Relaxed crystal structures

Sr2NiTeO6 (I4/m), relaxed in r2SCAN:
{"group": "I4/m", "cell": {"a": 5.553, "c": 8.013}, "sites": [["Sr", "4d", 0, 0.5, 0.25], ["Ni", "2a", 0, 0, 0], ["Te", "2b", 0, 0, 0.5], ["O", "4e", 0, 0, 0.2593], ["O", "8h", 0.2985, 0.2181, 0]]}

SrNiO2 (Cmcm), relaxed in HSE06:
{"group": "Cmcm", "cell": {"a": 3.677, "b": 16.059, "c": 3.739}, "sites": [["Sr", "4c", 0, 0.3331, 0.25], ["Ni", "4c", 0, 0.0624, 0.25], ["O", "4c", 0, 0.1784, 0.25], ["O", "4c", 0, 0.947, 0.25]]}

SrNi4O5 (R-3m), relaxed in r2SCAN:
{"group": "R-3m", "cell": {"a": 3.108, "c": 36.759}, "sites": [["Sr", "3a", 0, 0, 0], ["Ni", "6c", 0, 0, 0.4069], ["Ni", "6c", 0, 0, 0.1976], ["O", "6c", 0, 0, 0.2894], ["O", "6c", 0, 0, 0.1049], ["O", "3b", 0, 0, 0.5]]}

BaSrNi2O4 (C2/m), relaxed in r2SCAN:
{"group": "C2/m", "cell": {"a": 9.597, "b": 5.869, "c": 5.378, "beta": 126.3}, "sites": [["Ba", "2b", 0, 0.5, 0], ["Sr", "2c", 0, 0, 0.5], ["Ni", "4i", 0.2499, 0, 0.2112], ["O", "2a", 0, 0, 0], ["O", "2d", 0, 0.5, 0.5], ["O", "4e", 0.25, 0.25, 0]]}

Sr2Mn2NiAs2O2 (I4/mmm), relaxed in r2SCAN:
{"group": "I4/mmm", "cell": {"a": 3.984, "c": 19.557}, "sites": [["Mn", "4d", 0, 0.5, 0.25], ["Sr", "4e", 0, 0, 0.4167], ["Ni", "2a", 0, 0, 0], ["O", "4c", 0, 0.5, 0], ["As", "4e", 0, 0, 0.1715]]}

SrMnNiAs2 (P4/nmm), relaxed in r2SCAN:
{"group": "P4/nmm", "origin": 2, "cell": {"a": 4.078, "c": 12.093}, "sites": [["Mn", "2a", 0.75, 0.25, 0], ["Ni", "2b", 0.75, 0.25, 0.5], ["Sr", "2c", 0.25, 0.25, 0.7311], ["As", "2c", 0.25, 0.25, 0.1242], ["As", "2c", 0.25, 0.25, 0.4057]]}

SrMn2NiAs2 (P2/c), relaxed in r2SCAN:
{"group": "P2/c", "cell": {"a": 7.344, "b": 4.458, "c": 6.924, "beta": 95.3}, "sites": [["Sr", "2e", 0, 0.23, 0.25], ["Mn", "4g", 0.3794, 0.1943, 0.5923], ["Ni", "2f", 0.5, 0.3201, 0.25], ["As", "4g", 0.2781, 0.3003, 0.9388]]}

SrMg2NiAs2 (P2/c), no spin, relaxed in r2SCAN:
{"group": "P2/c", "cell": {"a": 7.412, "b": 4.748, "c": 7.088, "beta": 95.77}, "sites": [["Sr", "2e", 0, 0.2521, 0.25], ["Mg", "4g", 0.3693, 0.1912, 0.5892], ["Ni", "2f", 0.5, 0.3389, 0.25], ["As", "4g", 0.2753, 0.3021, 0.9496]]}
